Relaxed surfaces of LaAl2Ge2 (P-3m1)

Miller indices refer to the conventional cell with roughly a = 4.3 Å, c = 7.0 Å. A slab's termination, or an adsorbate's site, needn't be the most stable one. Unless it was free, the lattice is the bulk crystal's, which may come from another functional.

A (01-11) slab (10 Al, 10 Ge and 5 La atoms), relaxed in r2SCAN:
25
Lattice="4.2832 0 0 -2.1416 7.9883 0 0 0 30.7671" pbc="T T F"
Al 2.142 4.563 8.365
Ge 0 5.754 8.59
Ge 2.142 2.177 8.852
La 2.142 7.97 8.929
Al 0 3.332 9.811
Al 0 6.289 11.111
Ge 2.142 7.446 11.906
La 2.142 1.769 12.119
Ge 0 4.034 12.292
Al 2.142 5.167 13.095
Al 0 0.014 14.388
Ge 2.142 1.155 15.183
La 0 3.445 15.384
Ge 2.142 5.735 15.584
Al 0 6.876 16.379
Al 2.142 1.723 17.672
Ge 0 2.856 18.475
La 2.142 5.121 18.648
Ge 0 7.432 18.861
Al 0 0.6 19.656
Al 0 3.557 20.956
La 0 6.908 21.838
Ge 2.142 4.713 21.915
Ge 0 1.136 22.177
Al 2.142 2.327 22.402

A (01-12) slab (12 Al, 12 Ge and 6 La atoms), relaxed in r2SCAN:
30
Lattice="4.2832 0 0 0 10.2514 0 0 0 29.5262" pbc="T T F"
Ge 2.142 2.374 7.865
Al 0 3.826 8.135
La 0 0.268 8.291
Al 0 6.537 8.392
Ge 2.142 8.027 8.641
Ge 0 4.925 10.535
Al 2.142 6.361 10.658
La 2.142 2.803 10.919
Al 2.142 9.346 10.91
Ge 0 0.472 11.369
Ge 2.142 7.63 12.899
Al 0 8.988 13.26
La 0 5.411 13.533
Al 0 1.78 13.607
Ge 2.142 3.138 14.044
Ge 0 0.032 15.482
Al 2.142 1.39 15.919
La 2.142 8.011 15.994
Al 2.142 4.434 16.267
Ge 0 5.792 16.628
Ge 2.142 2.698 18.157
La 0 0.368 18.607
Al 0 4.076 18.616
Al 0 7.06 18.869
Ge 2.142 8.497 18.991
Ge 0 5.395 20.885
Al 2.142 6.885 21.134
La 2.142 2.902 21.235
Al 2.142 9.595 21.391
Ge 0 0.797 21.661

A (0001) slab (4 Al, 4 Ge and 2 La atoms), relaxed in r2SCAN:
10
Lattice="4.2832 0 0 -2.1416 3.7093 0 0 0 27.8703" pbc="T T F"
Al 0 2.473 7.983
Ge 2.142 1.236 8.288
La 0 0 10.389
Ge 0 2.473 12.322
Al 2.142 1.236 12.977
Al 0 2.473 14.893
Ge 2.142 1.236 15.549
La 0 0 17.482
Ge 0 2.473 19.582
Al 2.142 1.236 19.888

A (01-13) slab (12 Al, 12 Ge and 6 La atoms), relaxed in r2SCAN:
30
Lattice="4.2832 0 0 -2.1416 13.1866 0 0 0 27.5209" pbc="T T F"
Ge 2.142 2.073 7.91
Al 0 3.398 8.193
La 0 0.116 8.771
Ge 0 11.038 9.538
Al 2.142 9.562 9.569
Ge 0 5.442 9.676
Al 2.142 6.882 9.707
La 2.142 3.297 10.785
Al 0 12.8 11.518
Ge 0 1.057 11.703
Al 0 9.762 11.807
Ge 2.142 8.313 11.926
La 0 6.279 12.701
Al 0 2.786 13.645
Ge 0 11.445 13.75
Ge 2.142 4.207 13.771
Al 2.142 12.866 13.876
La 2.142 9.372 14.82
Ge 0 7.338 15.594
Al 2.142 5.89 15.714
Ge 0 1.408 15.817
Al 2.142 2.851 16.003
La 0 12.354 16.736
Al 0 8.77 17.814
Ge 2.142 10.209 17.845
Ge 2.142 4.614 17.983
Al 0 6.089 17.952
La 0 2.348 18.75
Al 2.142 12.254 19.328
Ge 2.142 0.391 19.61
